Relaxed surfaces of LaTiNO2 (Pna21)

Miller indices refer to the conventional cell with roughly a = 5.5 Å, b = 5.5 Å, c = 8.0 Å. A slab's termination, or an adsorbate's site, needn't be the most stable one. Unless it was free, the lattice is the bulk crystal's, which may come from another functional.

A (112) slab (16 La, 16 N, 32 O and 16 Ti atoms), relaxed in r2SCAN with the first 32 atoms held:
80
Lattice="7.7393 0 0 -0.0042 11.3314 0 0 0 26.9215" pbc="T T F"
O 3.864 2.201 11.598
O 0.012 8.125 11.767
La 0.061 10.676 12.004
La 3.925 10.681 12
Ti 1.934 2.187 12.124
Ti 5.781 2.202 12.108
La 3.811 4.936 12.085
La 7.686 4.931 12.089
O 3.879 7.364 12.135
Ti 1.962 7.874 12.102
Ti 5.81 7.889 12.085
O 7.732 1.885 12.381
N 5.678 3.652 13.235
O 2.307 0.623 13.286
O 1.569 6.3 13.274
N 5.642 9.295 13.259
N 2.101 3.452 13.449
O 5.388 0.843 13.495
O 6.227 6.524 13.48
N 2.066 9.095 13.473
O 7.732 10.89 14.424
O 3.883 5.482 14.594
La 0.057 8.038 14.826
La 3.933 8.034 14.831
La 3.819 2.288 14.916
La 7.682 2.293 14.911
Ti 1.942 5.246 14.912
Ti 5.834 5.231 14.928
Ti 1.909 10.89 14.935
O 0.012 4.721 14.962
Ti 5.801 10.875 14.951
O 3.86 10.574 15.208
O 5.934 0.902 8.093
N 2.034 3.015 8.174
O 5.67 6.523 8.173
O 3.799 10.564 8.795
O 7.688 4.748 8.865
O 0.087 10.105 8.941
La 0.03 2.09 9.085
La 3.926 2.03 9.16
Ti 1.883 4.544 9.175
Ti 5.844 10.725 9.165
Ti 5.826 5.01 9.302
La 7.601 7.535 9.339
Ti 1.974 10.53 9.336
O 3.909 4.641 9.386
La 3.898 7.471 9.382
N 1.853 6.5 10.051
N 1.827 0.68 10.295
O 6.054 3.191 10.322
O 5.554 8.878 10.286
O 2.263 9.263 10.642
N 5.925 0.293 10.698
O 1.58 3.618 10.785
N 5.941 6.064 10.764
N 1.818 6.728 15.919
O 6.037 9.193 15.936
N 1.83 1.105 16.038
O 5.49 3.601 15.972
O 1.548 9.575 16.21
N 6.03 0.776 16.26
N 5.908 6.363 16.335
O 2.299 3.979 16.425
O 3.911 8.02 17.334
O 0.063 2.817 17.44
Ti 1.934 2.223 17.557
La 3.899 5.401 17.615
Ti 5.831 8.357 17.614
O 3.909 2.184 17.688
Ti 5.798 2.781 17.66
La 0.081 5.356 17.651
O 7.685 7.917 17.739
Ti 1.937 8.031 17.861
La 3.756 10.835 17.959
La 0.177 10.701 18.057
N 5.774 4.275 18.587
N 5.754 9.817 18.628
O 2.034 6.307 18.682
O 1.715 1.051 18.843
N 2.044 9.501 18.851
